Relaxed structures from a DFT study of these cases:
- interstitial C in Ni3Al (Pm-3m)
- a neutral Al vacancy in Ni3Al (Pm-3m)
- C trapped at a vacancy of Al in Ni3Al (Pm-3m)
- a neutral Ni vacancy in Ni3Al (Pm-3m)
- C trapped at a vacancy of Ni in Ni3Al (Pm-3m)
- C migration by the interstitial mechanism in Ni3Al (Pm-3m)

They can include metastable forms, forms that only their symmetry keeps from distorting, and reference structures, such as a clean host or a free molecule. Many lattices were held, and may come from another functional. Learned potentials proposed many of the starting structures, and made any amorphous part.

A supercell (27 Al, 1 C and 81 Ni atoms), relaxed in r2SCAN:
109
Lattice="10.5702 0 0 0 10.5702 0 0 0 10.5702" pbc="T T T"
C 1.764 1.762 1.764
Ni 3.602 1.765 1.762
Ni 7.045 1.762 1.763
Ni 10.494 1.764 1.763
Ni 5.297 3.538 1.762
Ni 8.795 3.536 1.763
Ni 1.759 3.6 1.76
Ni 3.536 5.295 1.762
Ni 7.045 5.293 1.762
Ni 10.557 5.297 1.762
Ni 1.762 7.045 1.763
Ni 5.292 7.045 1.762
Ni 8.798 7.045 1.762
Ni 3.535 8.797 1.762
Ni 7.045 8.8 1.762
Ni 10.557 8.794 1.763
Ni 1.758 10.494 1.761
Ni 5.296 10.559 1.763
Ni 8.796 10.559 1.762
Ni 5.297 1.761 3.538
Ni 8.796 1.762 3.538
Al 7.046 3.528 3.529
Ni 1.762 5.295 3.537
Ni 5.295 5.296 3.531
Ni 8.796 5.296 3.531
Al 3.527 7.046 3.529
Al 7.046 7.046 3.529
Al 10.565 7.046 3.529
Ni 1.761 8.797 3.536
Ni 5.295 8.797 3.53
Ni 8.796 8.796 3.53
Al 7.046 10.564 3.529
Ni 1.761 1.762 3.6
Al 3.559 3.558 3.561
Al 10.534 3.559 3.56
Al 3.557 10.536 3.558
Al 10.535 10.535 3.559
Ni 3.537 1.761 5.298
Ni 7.045 1.761 5.295
Ni 10.558 1.762 5.298
Ni 1.762 3.537 5.297
Ni 5.297 3.53 5.298
Ni 8.795 3.53 5.297
Ni 3.53 5.296 5.297
Ni 7.045 5.29 5.291
Ni 10.564 5.296 5.297
Ni 1.761 7.045 5.294
Ni 5.289 7.045 5.291
Ni 8.802 7.046 5.291
Ni 3.529 8.797 5.296
Ni 7.045 8.802 5.291
Ni 10.564 8.797 5.296
Ni 1.761 10.558 5.297
Ni 5.295 10.564 5.296
Ni 8.796 10.564 5.297
Ni 1.761 1.761 7.046
Ni 5.293 1.761 7.047
Ni 8.799 1.761 7.046
Al 3.528 3.528 7.047
Al 7.046 3.528 7.048
Al 10.564 3.528 7.047
Ni 1.761 5.293 7.046
Ni 5.29 5.29 7.046
Ni 8.802 5.29 7.046
Al 3.528 7.047 7.047
Al 7.046 7.047 7.048
Al 10.564 7.046 7.047
Ni 1.761 8.8 7.046
Ni 5.289 8.802 7.046
Ni 8.802 8.803 7.046
Al 3.528 10.564 7.047
Al 7.045 10.564 7.047
Al 10.565 10.564 7.047
Ni 3.536 1.761 8.797
Ni 7.045 1.761 8.8
Ni 10.558 1.761 8.796
Ni 1.76 3.536 8.796
Ni 5.295 3.53 8.797
Ni 8.796 3.529 8.797
Ni 3.529 5.296 8.797
Ni 7.045 5.29 8.803
Ni 10.564 5.296 8.798
Ni 1.761 7.046 8.8
Ni 5.289 7.046 8.803
Ni 8.803 7.046 8.804
Ni 3.529 8.797 8.798
Ni 7.045 8.803 8.804
Ni 10.565 8.797 8.798
Ni 1.761 10.558 8.797
Ni 5.295 10.565 8.798
Ni 8.796 10.565 8.797
Ni 1.76 1.761 10.495
Al 3.557 3.558 10.534
Al 10.534 3.558 10.535
Al 3.558 10.535 10.537
Al 10.533 10.535 10.535
Ni 5.296 1.762 10.559
Ni 8.795 1.761 10.559
Al 7.046 3.528 10.565
Ni 1.761 5.297 10.558
Ni 5.295 5.296 10.565
Ni 8.797 5.296 10.565
Al 3.528 7.046 10.566
Al 7.046 7.046 10.565
Al 10.564 7.046 10.566
Ni 1.761 8.796 10.56
Ni 5.295 8.797 10.566
Ni 8.796 8.797 10.566
Al 7.045 10.565 10.566

A supercell (26 Al, 1 C and 81 Ni atoms), relaxed in r2SCAN:
108
Lattice="10.5702 0 0 0 10.5702 0 0 0 10.5702" pbc="T T T"
C 1.71 1.712 1.713
Ni 10.457 1.74 1.744
Ni 10.554 8.815 1.738
Ni 1.746 10.462 1.75
Ni 8.806 10.552 1.739
Ni 3.57 1.75 1.753
Ni 7.047 1.755 1.755
Ni 5.289 3.528 1.757
Ni 8.795 3.536 1.759
Ni 1.752 3.571 1.755
Ni 3.528 5.292 1.758
Ni 7.045 5.293 1.758
Ni 10.561 5.289 1.758
Ni 5.291 7.046 1.758
Ni 8.807 7.049 1.753
Ni 1.755 7.051 1.755
Ni 3.537 8.798 1.759
Ni 7.046 8.805 1.753
Ni 5.289 10.561 1.757
Ni 5.291 1.758 3.528
Ni 8.793 1.758 3.537
Al 3.549 3.549 3.548
Al 7.045 3.526 3.524
Al 10.534 3.546 3.546
Ni 1.757 5.292 3.529
Ni 5.293 5.294 3.527
Ni 8.8 5.297 3.527
Al 3.524 7.047 3.524
Al 7.05 7.049 3.524
Al 10.565 7.055 3.516
Ni 1.759 8.797 3.537
Ni 5.297 8.798 3.529
Ni 8.8 8.801 3.524
Al 3.549 10.535 3.55
Al 10.533 10.535 3.541
Al 7.052 10.564 3.518
Ni 1.754 1.752 3.574
Ni 3.531 1.759 5.291
Ni 7.043 1.759 5.292
Ni 10.559 1.758 5.288
Ni 1.757 3.53 5.289
Ni 5.293 3.528 5.294
Ni 8.798 3.529 5.295
Ni 3.526 5.293 5.293
Ni 7.048 5.292 5.292
Ni 10.566 5.295 5.294
Ni 1.758 7.044 5.292
Ni 5.291 7.046 5.291
Ni 8.809 7.05 5.292
Ni 3.529 8.798 5.296
Ni 7.05 8.805 5.293
Ni 10.565 8.801 5.291
Ni 1.758 10.561 5.29
Ni 5.296 10.565 5.297
Ni 8.8 10.565 5.292
Ni 1.755 1.758 7.046
Ni 5.292 1.76 7.047
Ni 8.804 1.755 7.044
Al 3.523 3.524 7.048
Ni 1.757 5.289 7.048
Ni 5.29 5.29 7.049
Ni 1.755 8.803 7.045
Al 10.565 10.565 7.047
Al 7.049 3.526 7.05
Al 10.564 3.517 7.053
Ni 8.809 5.292 7.051
Al 3.523 7.047 7.051
Al 7.054 7.052 7.055
Al 10.566 7.059 7.061
Ni 5.292 8.805 7.051
Ni 8.815 8.812 7.055
Al 3.518 10.565 7.053
Al 7.06 10.564 7.06
Ni 10.552 1.737 8.805
Ni 3.534 1.758 8.797
Ni 7.046 1.754 8.805
Ni 1.756 3.531 8.801
Ni 5.295 3.528 8.802
Ni 8.8 3.524 8.8
Ni 3.526 5.294 8.803
Ni 7.05 5.292 8.809
Ni 10.565 5.289 8.805
Ni 1.753 7.046 8.809
Ni 5.291 7.048 8.809
Ni 8.817 7.055 8.815
Ni 0 8.834 8.831
Ni 3.523 8.799 8.799
Ni 7.056 8.812 8.814
Ni 1.739 10.553 8.802
Ni 5.292 10.564 8.8
Ni 8.833 10.568 8.83
Ni 1.738 1.733 10.46
Al 3.545 3.544 10.537
Al 10.532 3.536 10.536
Al 3.539 10.533 10.533
Ni 8.809 1.736 10.551
Ni 5.288 1.756 10.561
Al 7.054 3.517 10.565
Ni 1.755 5.287 10.564
Ni 5.294 5.295 10.567
Ni 8.802 5.292 10.566
Al 3.515 7.055 10.566
Al 7.061 7.06 10.565
Al 10.566 7.052 10.566
Ni 1.737 8.816 10.554
Ni 5.292 8.801 10.564
Ni 8.835 8.835 10.567
Al 7.049 10.564 10.564

A supercell (27 Al, 1 C and 80 Ni atoms), relaxed in r2SCAN:
108
Lattice="10.5702 0 0 0 10.5702 0 0 0 10.5702" pbc="T T T"
C 1.76 1.761 1.672
Ni 3.574 1.761 1.766
Ni 7.044 1.762 1.753
Ni 10.516 1.761 1.765
Ni 5.282 3.528 1.758
Ni 8.809 3.528 1.758
Ni 1.76 3.575 1.765
Ni 3.527 5.283 1.758
Ni 7.044 5.287 1.755
Ni 10.566 5.283 1.758
Ni 1.761 7.045 1.753
Ni 5.286 7.045 1.755
Ni 8.805 7.045 1.755
Ni 3.527 8.809 1.758
Ni 7.045 8.806 1.755
Ni 10.566 8.809 1.759
Ni 1.76 10.517 1.766
Ni 5.283 10.567 1.758
Ni 8.809 10.566 1.758
Ni 5.306 1.762 3.538
Ni 8.784 1.762 3.539
Al 7.045 3.529 3.521
Ni 1.761 5.306 3.538
Ni 5.294 5.294 3.527
Ni 8.797 5.295 3.527
Al 3.529 7.046 3.521
Al 7.046 7.046 3.523
Al 10.563 7.046 3.521
Ni 1.761 8.785 3.539
Ni 5.294 8.797 3.527
Ni 8.797 8.798 3.527
Al 7.045 10.564 3.521
Ni 1.76 1.761 3.565
Al 3.556 3.557 3.561
Al 10.535 3.557 3.561
Al 3.557 10.536 3.562
Al 10.535 10.536 3.562
Ni 3.532 1.762 5.286
Ni 7.044 1.762 5.303
Ni 10.56 1.762 5.286
Ni 1.761 3.533 5.286
Ni 5.298 3.53 5.297
Ni 8.792 3.53 5.297
Ni 3.529 5.299 5.297
Ni 7.045 5.29 5.293
Ni 10.564 5.299 5.297
Ni 1.761 7.045 5.302
Ni 5.29 7.045 5.293
Ni 8.802 7.045 5.293
Ni 3.529 8.792 5.297
Ni 7.045 8.802 5.293
Ni 10.564 8.793 5.297
Ni 1.761 10.561 5.286
Ni 5.299 10.565 5.297
Ni 8.792 10.565 5.297
Ni 1.76 1.761 7.041
Ni 8.799 1.761 7.049
Al 3.526 3.527 7.036
Al 10.565 3.527 7.036
Ni 1.761 8.8 7.049
Al 3.526 10.565 7.036
Al 10.565 10.565 7.035
Ni 5.291 1.762 7.05
Al 7.045 3.529 7.06
Ni 1.761 5.291 7.05
Ni 5.287 5.288 7.055
Ni 8.804 5.288 7.055
Al 3.528 7.046 7.06
Al 7.046 7.046 7.058
Al 10.563 7.046 7.06
Ni 5.287 8.804 7.055
Ni 8.804 8.805 7.054
Al 7.045 10.564 7.06
Ni 1.76 0.016 8.797
Ni 5.278 0.001 8.806
Ni 8.812 0.001 8.806
Ni 0.016 1.76 8.797
Ni 3.501 1.761 8.798
Ni 7.045 1.761 8.808
Ni 1.76 3.502 8.798
Ni 5.278 3.522 8.806
Ni 8.812 3.522 8.806
Ni 0.001 5.279 8.806
Ni 3.521 5.279 8.806
Ni 7.044 5.284 8.815
Ni 1.761 7.045 8.808
Ni 5.283 7.045 8.815
Ni 8.808 7.045 8.815
Ni 0 8.813 8.806
Ni 3.522 8.813 8.806
Ni 7.044 8.808 8.815
Al 0.011 0.012 10.543
Al 3.509 0.012 10.544
Al 0.011 3.51 10.543
Al 3.509 3.51 10.544
Al 7.045 0.003 10.566
Ni 5.267 1.762 10.559
Ni 8.823 1.761 10.559
Al 7.045 3.519 10.566
Ni 1.761 5.268 10.559
Ni 5.279 5.28 10.568
Ni 8.812 5.28 10.568
Al 0.003 7.046 10.566
Al 3.519 7.046 10.566
Al 7.046 7.046 10.566
Ni 1.761 8.823 10.559
Ni 5.28 8.812 10.568
Ni 8.812 8.812 10.568
